Relaxed surfaces of TaNi6Sn (Pmm2)

Miller indices refer to the conventional cell with roughly a = 5.2 Å, b = 4.2 Å, c = 4.5 Å. A slab's termination, or an adsorbate's site, needn't be the most stable one. Unless it was free, the lattice is the bulk crystal's, which may come from another functional.

A (001) slab (12 Ni, 2 Sn and 2 Ta atoms), relaxed in RPBE with the first 8 atoms held:
16
Lattice="4.2764 0 0 0 5.2765 0 0 0 22.6087" pbc="T T F"
Ni 0 2.638 6.328
Ta 0 0 6.37
Ni 2.138 1.359 6.908
Ni 2.138 3.917 6.908
Ni 0 1.294 8.478
Ni 0 3.982 8.478
Ni 2.138 0 9.199
Sn 2.138 2.638 9.302
Ta 0 0 10.833
Ni 0 2.638 10.921
Ni 2.138 1.327 11.565
Ni 2.138 3.949 11.565
Ni 0 1.278 13.068
Ni 0 3.999 13.068
Ni 2.138 0 13.6
Sn 2.138 2.638 14.007

A (001) slab with Cl added as an adsorbate (1 Cl, 24 Ni, 4 Sn and 4 Ta atoms), relaxed in RPBE with the first 16 atoms held:
33
Lattice="4.2764 5.2765 0 -4.2764 5.2765 0 0 0 22.6087" pbc="T T F"
Sn -2.138 2.638 6.098
Sn 2.138 2.638 6.098
Ni -2.138 5.277 6.479
Ni 2.138 5.277 6.479
Ni 0 1.274 7.044
Ni 0 4.003 7.044
Ni 0 6.55 7.044
Ni 0 9.279 7.044
Ni -2.138 3.97 8.519
Ni 2.138 3.97 8.519
Ni -2.138 6.583 8.519
Ni 2.138 6.583 8.519
Ni 0 2.638 9.195
Ni 0 7.915 9.195
Ta 0 0 9.302
Ta 0 5.277 9.302
Sn -2.138 2.64 10.805
Sn 2.138 2.64 10.805
Ni -2.141 5.278 10.934
Ni 2.141 5.278 10.934
Ni 0 1.271 11.618
Ni 0 3.985 11.585
Ni 0 6.572 11.584
Ni 0 9.286 11.619
Ni -2.166 3.938 13.169
Ni 2.166 3.938 13.169
Ni -2.166 6.621 13.168
Ni 2.166 6.621 13.168
Ni 0 2.674 13.717
Ta 0 5.28 13.689
Ni 0 7.884 13.718
Ta 0 0.004 13.969
Cl 0 0.007 16.281

A (001) slab with OH added as an adsorbate (1 H, 24 Ni, 1 O, 4 Sn and 4 Ta atoms), relaxed in RPBE with the first 16 atoms held:
34
Lattice="4.2764 5.2765 0 -4.2764 5.2765 0 0 0 22.6087" pbc="T T F"
Sn -2.138 2.638 6.098
Sn 2.138 2.638 6.098
Ni -2.138 5.277 6.479
Ni 2.138 5.277 6.479
Ni 0 1.274 7.044
Ni 0 4.003 7.044
Ni 0 6.55 7.044
Ni 0 9.279 7.044
Ni -2.138 3.97 8.519
Ni 2.138 3.97 8.519
Ni -2.138 6.583 8.519
Ni 2.138 6.583 8.519
Ni 0 2.638 9.195
Ni 0 7.915 9.195
Ta 0 0 9.302
Ta 0 5.277 9.302
Sn -2.138 2.639 10.807
Sn 2.138 2.639 10.807
Ni -2.144 5.277 10.936
Ni 2.144 5.277 10.936
Ni 0 1.268 11.617
Ni 0 3.982 11.574
Ni 0 6.572 11.574
Ni 0 9.285 11.617
Ni -2.168 3.933 13.173
Ni 2.169 3.934 13.174
Ni -2.168 6.621 13.173
Ni 2.169 6.621 13.173
Ni 0 2.681 13.712
Ta 0 5.278 13.673
Ni 0 7.873 13.712
Ta 0.001 0 14.014
O 4.274 5.276 15.898
H 4.238 5.263 16.859

A (001) slab with OH added as an adsorbate (1 H, 24 Ni, 1 O, 4 Sn and 4 Ta atoms), relaxed in RPBE with the first 16 atoms held:
34
Lattice="4.2764 5.2765 0 -4.2764 5.2765 0 0 0 22.6087" pbc="T T F"
Sn -2.138 2.638 6.098
Sn 2.138 2.638 6.098
Ni -2.138 5.277 6.479
Ni 2.138 5.277 6.479
Ni 0 1.274 7.044
Ni 0 4.003 7.044
Ni 0 6.55 7.044
Ni 0 9.279 7.044
Ni -2.138 3.97 8.519
Ni 2.138 3.97 8.519
Ni -2.138 6.583 8.519
Ni 2.138 6.583 8.519
Ni 0 2.638 9.195
Ni 0 7.915 9.195
Ta 0 0 9.302
Ta 0 5.277 9.302
Sn -2.135 2.636 10.807
Sn 2.134 2.635 10.806
Ni -2.143 5.275 10.939
Ni 2.142 5.275 10.937
Ni -0.001 1.261 11.627
Ni -0.001 3.983 11.576
Ni -0.001 6.571 11.576
Ni -0.001 9.277 11.6
Ni -2.168 3.935 13.175
Ni 2.166 3.934 13.172
Ni -2.165 6.623 13.173
Ni 2.166 6.621 13.174
Ni 0 2.677 13.708
Ta -0.001 5.278 13.678
Ni 0.001 7.888 13.71
Ta -0.002 0.008 14.012
O -0.014 0.067 15.92
H -0.092 0.774 16.576
